Relaxed point defects in Al2LiMg15Te18 (P-1)

Each is one defect in a periodic cell, named by the atoms that it adds and removes. Nearby atoms may have rearranged, and its site needn't be the most stable one. Unless it was free, the lattice is the bulk crystal's, which may come from another functional.

Na in place of one Mg atom (Al4Li2Mg29NaTe36, charge +1), loosely relaxed in r2SCAN:
72
Lattice="8.7245 0.0021 -0.0035 1.5628 11.6258 0.007 0.0322 0.1882 23.9576" pbc="T T T"
Te 6.429 6.597 1.192
Mg 3.854 5.01 1.325
Mg 5.478 0.733 1.441
Te 0.802 3.093 1.49
Te 4.517 10.948 1.469
Na 8.863 8.269 1.719
Al 1.022 0.783 2.601
Mg 7.312 4.323 2.646
Mg 4.71 8.343 2.579
Te 9.106 11.035 2.75
Te 4.912 2.975 2.825
Te 2.436 6.84 2.802
Te 1.5 1.065 5.279
Te 5.466 8.646 5.269
Te 7.934 4.766 5.382
Li 5.484 3.348 5.51
Mg 3.044 7.161 5.471
Mg 9.338 11.207 5.542
Al 1.103 3.424 6.568
Mg 7.472 7.236 6.616
Mg 5.093 11.069 6.592
Te 9.815 8.728 6.727
Te 5.794 0.973 6.768
Te 3.378 4.703 6.77
Te 9.047 2.872 9.077
Te 6.562 6.739 9.213
Te 4.215 10.618 9.209
Mg 6.61 1.367 9.352
Mg 4.173 5.269 9.407
Mg 1.829 9.173 9.384
Mg 2.358 1.446 10.452
Mg 8.61 5.331 10.453
Mg 6.223 9.189 10.506
Te 4.735 2.898 10.741
Te 2.26 6.788 10.747
Te 8.632 10.633 10.772
Te 1.723 1.158 13.196
Te 8.098 5.031 13.219
Te 5.623 8.914 13.256
Mg 4.123 2.612 13.462
Mg 1.755 6.482 13.491
Mg 8.008 10.356 13.492
Mg 8.527 2.635 14.552
Mg 6.197 6.542 14.576
Te 6.148 1.181 14.746
Te 3.804 5.079 14.734
Mg 3.759 10.452 14.654
Te 1.314 8.942 14.89
Te 0.568 3.106 17.219
Te 6.972 7.112 17.247
Mg 5.266 0.74 17.344
Mg 2.905 4.607 17.32
Te 4.544 10.859 17.267
Al 9.247 8.396 17.377
Mg 1.012 0.674 18.461
Mg 7.372 4.641 18.503
Li 4.866 8.48 18.515
Te 4.938 3.192 18.611
Te 2.404 7.06 18.575
Te 8.865 10.768 18.682
Te 5.234 8.755 21.233
Te 1.133 0.884 21.31
Te 7.748 4.872 21.286
Mg 2.857 7.341 21.347
Mg 5.361 3.447 21.353
Al 9.196 11.04 21.359
Te 5.712 0.858 22.491
Te 3.286 4.84 22.544
Mg 7.181 7.315 22.5
Te 9.579 8.833 22.629
Mg 4.767 11.061 22.584
Mg 0.905 3.365 22.656

Na in place of one Mg atom (Al4Li2Mg29NaTe36, atomic moments summing to 0.4 μB), relaxed in r2SCAN:
72
Lattice="8.7245 0.0021 -0.0035 1.5628 11.6258 0.007 0.0322 0.1882 23.9576" pbc="T T T"
Te 6.437 6.55 1.187
Al 0.389 0.339 1.337
Te 0.683 2.894 1.334
Mg 3.94 5.009 1.307
Te 4.324 10.747 1.28
Mg 5.146 0.714 1.575
Na 8.863 8.141 1.826
Mg 7.298 4.207 2.643
Mg 4.645 8.233 2.588
Te 8.798 10.935 2.793
Te 4.828 2.999 2.927
Te 2.41 6.668 2.867
Te 1.529 1.163 5.281
Te 5.395 8.698 5.259
Te 7.946 4.762 5.374
Mg 3.023 7.148 5.523
Li 5.487 3.377 5.61
Mg 9.477 11.325 5.554
Al 1.096 3.361 6.616
Mg 7.423 7.253 6.559
Mg 4.98 11.178 6.591
Te 9.774 8.76 6.69
Te 5.801 0.94 6.755
Te 3.355 4.714 6.836
Te 8.999 2.904 9.134
Te 6.554 6.76 9.191
Te 4.195 10.626 9.228
Mg 6.579 1.384 9.337
Mg 4.165 5.288 9.439
Mg 1.805 9.189 9.352
Mg 2.308 1.454 10.466
Mg 8.591 5.36 10.465
Mg 6.216 9.204 10.496
Te 4.698 2.896 10.743
Te 2.244 6.816 10.748
Te 8.618 10.649 10.752
Te 1.716 1.159 13.208
Te 8.089 5.007 13.219
Te 5.641 8.914 13.244
Mg 4.117 2.604 13.476
Mg 1.746 6.461 13.49
Mg 8.031 10.363 13.482
Mg 8.529 2.625 14.591
Mg 6.183 6.527 14.555
Mg 3.761 10.439 14.646
Te 6.144 1.179 14.741
Te 3.789 5.063 14.76
Te 1.335 8.918 14.826
Te 6.991 7.082 17.183
Te 4.518 10.886 17.249
Te 0.601 3.044 17.257
Al 9.242 8.461 17.334
Mg 5.363 0.609 17.368
Mg 2.945 4.562 17.384
Mg 0.831 0.511 18.432
Li 4.853 8.447 18.373
Mg 7.389 4.632 18.451
Te 4.996 3.119 18.647
Te 2.384 7.049 18.56
Te 8.804 10.635 18.713
Te 5.356 8.816 21.091
Te 7.824 5.005 21.223
Te 1.315 0.984 21.296
Mg 2.938 7.493 21.301
Mg 5.46 3.549 21.367
Te 3.376 4.979 22.532
Mg 7.214 7.413 22.511
Mg 4.988 11.101 22.475
Mg 1.01 3.518 22.558
Te 5.818 1.043 22.729
Al 9.718 11.426 22.717
Te 9.678 8.842 22.781

Na in place of one Mg atom (Al8Li4Mg59NaTe72, charge -1), relaxed in r2SCAN:
144
Lattice="7.1617 -11.6237 -0.0105 10.2873 11.6279 0.0035 0.0322 0.1882 23.9576" pbc="T T T"
Al 0.425 0.279 1.145
Te 4.961 -4.995 1.168
Al 9.109 0.293 1.177
Te 7.776 -8.693 1.284
Te 2.865 -0.825 1.302
Te 11.568 -0.841 1.305
Te 9.424 2.954 1.307
Te 6.838 6.84 1.346
Mg 11.913 4.5 1.408
Mg 10.23 -7.164 1.463
Mg 5.274 0.726 1.524
Mg 13.96 0.67 1.5
Mg 9.189 8.309 1.501
Na 7.435 -3.334 1.553
Mg 3.209 -3.366 2.513
Mg 5.717 -7.257 2.59
Mg 11.914 -3.362 2.565
Mg 7.368 4.368 2.617
Te 9.619 -4.853 2.786
Te 16.051 -0.808 2.75
Te 7.304 -0.649 2.84
Te 4.949 3.063 2.83
Te 11.113 6.808 2.763
Te 13.632 2.978 2.868
Te 3.747 -2.955 5.261
Te 12.479 -2.935 5.306
Te 1.477 1.158 5.287
Te 10.229 1.181 5.328
Te 6.321 -6.873 5.377
Te 7.882 4.747 5.412
Mg 10.092 -4.472 5.479
Mg 16.597 -0.336 5.53
Li 5.393 3.34 5.549
Mg 11.639 7.195 5.496
Mg 7.876 -0.287 5.558
Li 14.13 3.351 5.565
Mg 5.806 -4.375 6.548
Al 8.196 -8.27 6.61
Mg 3.371 -0.458 6.578
Mg 12.102 -0.45 6.611
Al 9.769 3.369 6.642
Mg 7.347 7.24 6.577
Te 8.153 -2.862 6.694
Te 14.493 0.93 6.734
Te 9.7 8.755 6.719
Te 10.453 -6.908 6.794
Te 5.745 0.937 6.764
Te 12.019 4.756 6.778
Te 7.395 -8.723 9.141
Te 4.95 -4.868 9.192
Te 2.594 -1.008 9.227
Te 8.958 2.91 9.167
Te 6.506 6.752 9.221
Mg 8.923 -2.439 9.338
Te 11.316 -1.003 9.251
Mg 6.534 1.386 9.331
Mg 15.261 1.385 9.314
Mg 11.272 -6.338 9.393
Mg 12.844 5.298 9.386
Mg 10.492 9.189 9.363
Mg 6.988 -6.265 10.461
Mg 4.62 -2.424 10.494
Mg 13.339 -2.425 10.506
Mg 2.269 1.447 10.464
Mg 10.987 1.451 10.479
Mg 8.547 5.361 10.486
Te 9.371 -4.811 10.727
Te 7.02 -0.972 10.74
Te 15.741 -0.968 10.738
Te 4.651 2.905 10.721
Te 13.373 2.91 10.704
Te 10.937 6.811 10.736
Te 6.516 -6.625 13.214
Te 4.078 -2.723 13.245
Te 1.708 1.147 13.207
Te 10.437 1.157 13.224
Te 8.083 5.002 13.238
Te 12.804 -2.722 13.256
Mg 12.84 2.609 13.448
Mg 8.903 -5.175 13.47
Mg 6.465 -1.267 13.476
Mg 15.189 -1.264 13.475
Mg 4.109 2.598 13.454
Mg 10.471 6.451 13.482
Mg 6.961 -9.007 14.581
Mg 4.619 -5.106 14.565
Mg 2.196 -1.198 14.636
Mg 10.919 -1.196 14.644
Mg 8.523 2.621 14.606
Mg 6.178 6.516 14.582
Te 10.945 -6.575 14.728
Te 6.134 1.185 14.716
Te 14.859 1.186 14.716
Te 12.512 5.055 14.747
Te 8.497 -2.72 14.791
Te 10.059 8.906 14.806
Te 7.752 -8.575 17.228
Te 5.447 -4.555 17.177
Te 2.965 -0.739 17.218
Te 11.689 -0.741 17.227
Te 7.007 7.063 17.196
Al 7.699 -3.169 17.317
Te 9.31 3.054 17.254
Al 9.255 8.453 17.33
Mg 10.102 -7.066 17.361
Mg 5.362 0.628 17.354
Mg 14.083 0.629 17.357
Mg 11.659 4.566 17.381
Li 3.329 -3.16 18.383
Li 12.052 -3.164 18.389
Mg 0.854 0.518 18.422
Mg 9.581 0.52 18.439
Mg 5.821 -7.003 18.457
Te 9.576 -4.579 18.518
Mg 7.371 4.617 18.484
Te 7.249 -0.978 18.645
Te 13.71 3.132 18.644
Te 11.129 7.057 18.553
Te 15.974 -0.981 18.657
Te 4.975 3.122 18.659
Te 3.793 -2.83 21.09
Te 12.526 -2.85 21.101
Te 6.268 -6.645 21.207
Te 1.389 0.99 21.203
Te 10.115 0.984 21.214
Te 7.805 4.967 21.245
Mg 10.113 -4.184 21.296
Mg 11.703 7.444 21.324
Mg 5.444 3.483 21.416
Mg 14.203 3.5 21.395
Mg 8.235 -8.12 22.461
Mg 5.684 -4.216 22.49
Te 8.094 -2.76 22.529
Mg 3.458 -0.517 22.464
Mg 12.153 -0.541 22.475
Mg 9.78 3.483 22.483
Mg 7.21 7.372 22.529
Te 10.592 -6.646 22.611
Te 12.14 4.959 22.567
Te 5.85 0.994 22.672
Te 14.564 0.993 22.657
Te 9.669 8.864 22.669
Al 8.298 -0.153 22.832
Al 17.014 -0.1 22.809
